Relaxed structures: Pm-3m ScRh3(100) on Fm-3m CaS(100)

1 cell of ScRh3(100) on 1 of CaS(100), with [001] along [011]; the film is strained by +3.3% and +3.3% in the plane and −3.8% along its normal. The learned potential PET-MAD placed the film on the substrate, for up to three pairs of terminations. DFT then relaxed up to 6 Å on each side of the interface, with the rest of the substrate held and the rest of the film rigid, and the same atoms of each slab alone.

The interface (7 Ca, 9 Rh, 7 S and 3 Sc atoms), relaxed in r2SCAN+rVV10:
26
Lattice="4.0193 0 0 0 4.0193 0 0 0 43.2" pbc="T T F"
S 2.013 2.008 7.464
Ca 0.003 4.017 7.546
Ca 2.012 2.009 10.304
S 0.001 4.019 10.339
Ca 0 0 13.162
S 2.01 2.01 13.162
S 0 0 16.004
Ca 2.01 2.01 16.004
Ca 0 0 18.846
S 2.01 2.01 18.846
S 0.001 0 21.652
Ca 2.011 2.01 21.71
Ca 0.004 0 24.414
S 2.014 2.01 24.829
Rh 2.015 0 26.457
Rh 0.006 2.01 26.457
Sc 0.006 0 28.271
Rh 2.016 2.01 28.319
Rh 2.015 0 30.153
Rh 0.006 2.01 30.153
Sc 0.004 0.001 32.002
Rh 2.016 2.01 32.026
Rh 0.008 2.01 33.888
Rh 2.016 4.018 33.888
Rh 2.019 2.007 35.658
Sc 0.009 4.019 35.708

The strained slab of Pm-3m ScRh3(100) alone (9 Rh and 3 Sc atoms), relaxed in r2SCAN+rVV10:
12
Lattice="4.0193 0 0 0 4.0193 0 0 0 22.4" pbc="T T F"
Rh 0.009 2.012 6.595
Rh 2.018 4.018 6.595
Sc 0.008 0.002 8.349
Rh 2.018 2.01 8.393
Rh 2.018 0.001 10.238
Rh 0.009 2.011 10.239
Sc 0.007 0.002 12.086
Rh 2.018 2.011 12.11
Rh 0.011 2.011 13.972
Rh 2.018 4.019 13.972
Rh 2.021 2.009 15.742
Sc 0.011 0.001 15.792

The interface (7 Ca, 9 Rh, 7 S and 3 Sc atoms), relaxed in r2SCAN+rVV10:
26
Lattice="4.0193 0 0 0 4.0193 0 0 0 43.2" pbc="T T F"
S 2.013 2.008 7.092
Ca 0.003 4.017 7.173
Ca 2.012 2.009 9.932
S 0.001 4.019 9.966
Ca 0 0 12.789
S 2.01 2.01 12.789
S 0 0 15.631
Ca 2.01 2.01 15.631
Ca 0 0 18.473
S 2.01 2.01 18.473
S 0 0.002 21.316
Ca 2.01 2.011 21.3
S 2.009 2.013 24.138
Ca 0 0.003 24.179
Sc 2.009 2.014 26.731
Rh 4.019 0.005 27.092
Rh 2.009 0.006 28.711
Rh 4.018 2.015 28.711
Rh 4.018 0.005 30.649
Sc 2.008 2.016 30.598
Rh 2.009 0.007 32.468
Rh 4.017 2.014 32.468
Sc 2.01 2.019 34.334
Rh 4.019 0.006 34.361
Rh 2.009 0.007 36.091
Rh 0 2.009 36.089

The strained slab of Pm-3m ScRh3(100) alone (9 Rh and 3 Sc atoms), relaxed in r2SCAN+rVV10:
12
Lattice="4.0193 0 0 0 4.0193 0 0 0 22.4" pbc="T T F"
Sc 2.009 2.017 6.563
Rh 0 0.006 6.729
Rh 2.009 0.007 8.408
Rh 4.019 2.016 8.408
Sc 2.009 2.017 10.296
Rh 4.019 0.006 10.356
Rh 2.01 0.008 12.169
Rh 4.018 2.015 12.169
Sc 2.01 2.02 14.036
Rh 4.019 0.007 14.063
Rh 2.009 0.008 15.792
Rh 0.001 2.011 15.791
